Relaxed surfaces of CrTa2O7 (I-4m2)

Miller indices refer to the conventional cell with roughly a = 3.8 Å, c = 17.5 Å. A slab's termination, or an adsorbate's site, needn't be the most stable one. Unless it was free, the lattice is the bulk crystal's, which may come from another functional.

A (001) slab (2 Cr, 14 O and 4 Ta atoms, net moment 4.1 μB), relaxed in r2SCAN with the first 10 atoms held:
20
Lattice="3.8179 0 0 0 3.8179 0 0 0 30.8645" pbc="T T F"
O 0 1.909 12.18
O 0 0 14.098
Ta 0 1.909 14.089
O 1.909 1.909 14.617
O 0 1.909 16.247
Cr 1.909 1.909 16.579
O 1.909 0 16.91
O 1.909 1.909 18.54
O 0 0 19.059
Ta 1.909 0 19.068
O 1.922 0.031 7.408
Cr 3.487 0.021 7.871
O 3.78 1.94 8.132
O 3.783 0.03 9.752
Ta 0.069 1.933 10.281
O 1.925 1.959 10.274
O 1.91 3.814 21.002
Ta 1.911 3.814 22.862
O 1.913 1.904 23.241
O 0.004 3.813 23.283

A (001) slab (4 Cr, 28 O and 8 Ta atoms, net moment 8 μB), relaxed in r2SCAN:
40
Lattice="5.3994 0 0 0 5.3994 0 0 0 32.4946" pbc="T T F"
O 1.35 1.35 7.289
Ta 1.35 1.35 8.993
O 2.785 2.785 9.104
O 5.315 5.315 9.104
Ta 4.05 4.05 9.689
O 2.63 0.069 9.929
O 0.069 2.63 9.929
O 4.05 4.05 11.559
Cr 2.593 0.107 11.887
O 1.35 1.35 11.88
Cr 0.107 2.593 11.887
O 4.05 1.35 12.205
O 1.35 4.05 12.205
O 5.313 2.786 13.811
O 2.786 5.313 13.811
Ta 4.05 1.35 14.335
Ta 1.35 4.05 14.335
O 0.103 0.103 14.351
O 2.597 2.597 14.351
O 4.05 1.35 16.247
O 1.35 4.05 16.247
O 5.297 2.802 18.144
O 2.802 5.297 18.144
Ta 4.05 1.35 18.16
Ta 1.35 4.05 18.16
O 0.087 0.087 18.684
O 2.613 2.613 18.684
O 4.05 1.35 20.29
O 1.35 4.05 20.29
Cr 2.807 2.807 20.608
O 4.05 4.05 20.615
Cr 5.293 5.293 20.608
O 1.35 1.35 20.935
O 2.769 2.769 22.566
O 5.33 5.33 22.566
Ta 1.35 1.35 22.805
O 2.615 0.085 23.391
O 0.085 2.615 23.391
Ta 4.05 4.05 23.501
O 4.05 4.05 25.206

A (101) slab (6 Cr, 42 O and 12 Ta atoms, net moment 12 μB), relaxed in r2SCAN with the first 22 atoms held:
60
Lattice="7.6359 0 0 -1.909 9.002 0 0 0 26.0933" pbc="T T F"
O 1.909 1.21 11.181
O 5.727 1.21 11.181
O 1.909 5.466 12.105
O 5.727 5.466 12.105
Cr 1.909 7.383 12.521
Cr 5.727 7.383 12.521
O 0 7.707 12.591
O 3.818 7.707 12.591
O 0 0.298 12.937
O 3.818 0.298 12.937
Ta 1.909 0.814 13.049
Ta 5.727 0.814 13.049
O 1.909 2.679 13.453
O 5.727 2.679 13.453
Ta 1.909 4.545 13.858
Ta 5.727 4.545 13.858
O 0 4.554 13.86
O 3.818 4.554 13.86
O 1.909 6.654 14.316
O 5.727 6.654 14.316
O 1.909 0.4 14.912
O 5.727 0.4 14.912
O 1.879 2.01 7.337
O 5.684 6.376 8.411
O 1.957 6.469 8.441
O 3.734 8.586 8.723
O 0.171 8.509 8.777
O -0.055 1.11 9.047
Ta 1.921 1.685 9.044
Cr 1.861 8.084 8.984
Cr 5.61 8.132 8.964
O 3.886 1.233 9.073
Ta 5.728 1.601 9.429
O 5.781 3.473 9.403
O 1.877 3.517 9.64
Ta 5.748 5.376 9.993
Ta 1.931 5.316 10.113
O 0.014 5.389 10.143
O 3.831 5.302 10.169
O 1.933 7.493 10.617
O 5.707 7.452 10.624
O 1.975 4.484 15.864
O 5.798 4.572 15.854
Cr 2.033 6.641 16.233
Cr 5.854 6.628 16.29
O -0.026 6.972 16.341
O 3.756 6.993 16.349
Ta 1.9 0.112 16.675
O 5.777 8.515 16.827
O 1.839 8.515 16.856
Ta 5.712 0.073 17.01
O 5.66 2.049 17.107
O 1.876 1.85 17.365
Ta 5.72 3.864 17.593
Ta 1.904 3.969 17.653
O 1.83 5.814 17.927
O 5.636 5.891 17.854
O -0.049 3.786 18.122
O 3.788 3.8 18.127
O 3.856 8.875 18.74

A (112) slab (4 Cr, 28 O and 8 Ta atoms, net moment 8 μB), relaxed in r2SCAN with the first 16 atoms held:
40
Lattice="5.3994 0 0 0 9.2022 0 0 0 25.6891" pbc="T T F"
O 1.35 3.809 11.224
Cr 2.7 8.41 11.224
O 2.7 1.083 11.8
Ta 1.35 5.634 11.784
O 0 1.579 11.952
O 1.35 7.697 12.417
O 4.05 8.331 12.612
O 2.7 5.247 13.077
Ta 4.05 1.192 13.245
O 0 5.743 13.23
O 4.05 3.017 13.805
Cr 0 7.618 13.805
O 0 0.291 14.38
Ta 4.05 4.842 14.365
O 2.7 0.787 14.533
O 4.05 6.905 14.998
O 3.863 2.23 6.712
O 5.355 7.446 8.068
O 3.853 4.936 8.17
Ta 3.982 2.995 8.259
Cr 5.366 9.148 8.845
O 5.321 1.952 9.197
O 2.494 2.495 9.188
Ta 4.177 6.509 9.195
O 3.879 8.491 9.691
O 1.37 0.016 9.992
O 5.311 5.868 10.428
O 2.589 6.525 10.483
Ta 1.325 1.956 10.717
O 1.441 7.442 15.169
O 0.075 4.795 15.688
O 2.921 4.413 15.801
Ta 1.175 0.51 15.979
Cr 2.811 7.402 16.135
O 1.024 2.229 16.688
Ta 1.343 4.091 16.845
O 2.884 8.892 16.807
O 0.169 8.776 17.055
O 2.658 6.383 17.307
O 1.16 4.548 18.505

A (105) slab (8 Cr, 56 O and 16 Ta atoms, net moment 16 μB), relaxed in r2SCAN with the first 30 atoms held:
80
Lattice="7.6359 0 0 -1.909 12.9806 0 0 0 25.2501" pbc="T T F"
Ta 0 0.631 10.818
Ta 3.818 0.631 10.818
Ta 0 6.026 11.038
O 1.909 6.032 11.045
Ta 3.818 6.026 11.038
O 5.727 6.032 11.045
Cr 0 9.117 11.575
Cr 3.818 9.117 11.575
O 1.909 9.342 11.819
O 5.727 9.342 11.819
O 1.909 12.202 12.105
O 5.727 12.202 12.105
O 0 1.925 12.222
O 3.818 1.925 12.222
O 0 7.489 12.625
O 3.818 7.489 12.625
O 0 4.98 12.72
O 3.818 4.98 12.72
O 0 10.446 13.017
O 3.818 10.446 13.017
Ta 1.909 10.804 13.406
Ta 5.727 10.804 13.406
Ta 0 3.219 13.626
O 1.909 3.225 13.632
Ta 3.818 3.219 13.626
O 5.727 3.225 13.632
Cr 0 6.31 14.162
Cr 3.818 6.31 14.162
O 1.909 6.534 14.406
O 5.727 6.534 14.406
O 1.906 0.575 7.558
O 5.729 3.51 7.584
O 1.909 3.578 7.609
O 3.819 10.756 7.578
O -0.001 10.87 7.636
Ta 0.004 3.529 8.229
Ta 3.816 3.529 8.225
O 1.897 8.764 8.169
O 5.738 8.761 8.167
Ta 3.818 9.158 8.53
Ta -0.002 9.244 8.622
Cr 0.001 12.394 8.623
Cr 3.816 11.979 9.011
O 1.901 12.413 9.127
O 5.734 12.418 9.135
O -0.015 4.964 9.307
O 3.834 4.963 9.308
O -0.014 2.23 9.419
O 3.834 2.223 9.402
O 3.821 10.353 9.995
O 0 7.769 10.068
O 3.818 7.78 10.07
O -0.006 10.351 10.076
O 1.908 0.492 10.337
O 5.728 0.485 10.4
O 1.988 9.426 14.71
O 5.747 12.25 14.718
O 3.818 1.704 14.849
O 5.659 9.558 14.819
O 1.889 12.075 14.889
O 0 2.021 15.213
O 0.003 4.703 15.236
O 3.819 4.491 15.266
O -0.008 7.733 15.519
O 3.824 7.465 15.787
Ta 0.002 0.44 16.098
Ta 1.907 8.051 16.057
Ta 5.73 8.05 16.07
Ta 3.817 0.538 16.232
O 1.837 0.268 16.668
O 5.797 0.258 16.652
Cr 0 5.241 16.921
Cr 3.819 3.882 17
O 1.369 6.136 17.103
O 6.255 6.116 17.095
O 3.822 2.12 17.348
O 1.892 8.985 17.513
O 5.751 8.891 17.579
O 0.004 3.958 17.828
O 3.811 4.842 18.208

A (001) slab (6 Cr, 42 O and 12 Ta atoms, net moment 12.2 μB), relaxed in r2SCAN with the first 30 atoms held:
60
Lattice="5.3994 0 0 2.6997 8.0991 0 0 0 30.8645" pbc="T T F"
O 1.35 1.35 12.18
O 4.05 4.05 12.18
O 6.749 6.749 12.18
O 0 0 14.098
Ta 1.35 1.35 14.089
O 2.7 2.7 14.098
Ta 4.05 4.05 14.089
O 5.399 5.399 14.098
Ta 6.749 6.749 14.089
O 2.7 0 14.617
O 5.399 2.7 14.617
O 2.7 5.399 14.617
O 1.35 1.35 16.247
O 4.05 4.05 16.247
O 6.749 6.749 16.247
Cr 2.7 0 16.579
Cr 5.399 2.7 16.579
Cr 2.7 5.399 16.579
O 4.05 1.35 16.91
O 1.35 4.05 16.91
O 4.05 6.749 16.91
O 2.7 0 18.54
O 5.399 2.7 18.54
O 2.7 5.399 18.54
O 0 0 19.059
Ta 4.05 1.35 19.068
O 2.7 2.7 19.059
Ta 1.35 4.05 19.068
O 5.399 5.399 19.059
Ta 4.05 6.749 19.068
O 2.266 3.342 6.643
O 4.094 1.328 7.306
O 3.892 6.84 7.344
Cr 2.798 2.332 7.708
Cr 5.342 0.008 7.849
Cr 5.062 5.839 8.018
O 1.379 1.317 8.144
O 4.462 4.204 8.187
O 6.668 6.731 8.184
O 2.773 2.756 9.549
O 2.868 8.036 9.767
O 5.142 5.749 9.927
O 2.551 5.28 10.242
O 2.952 0.257 10.311
Ta 1.437 1.374 10.277
O 5.525 2.812 10.293
Ta 4.102 4.07 10.252
Ta 6.802 6.765 10.311
O 4.049 1.349 21.002
O 6.747 4.048 21.002
O 4.052 6.751 21.002
Ta 4.05 1.349 22.863
Ta 1.35 4.049 22.863
Ta 4.05 6.749 22.863
O 2.7 0 23.244
O 5.401 2.697 23.243
O 2.701 5.398 23.239
O 2.701 2.7 23.284
O 5.4 5.398 23.286
O 2.7 8.097 23.284
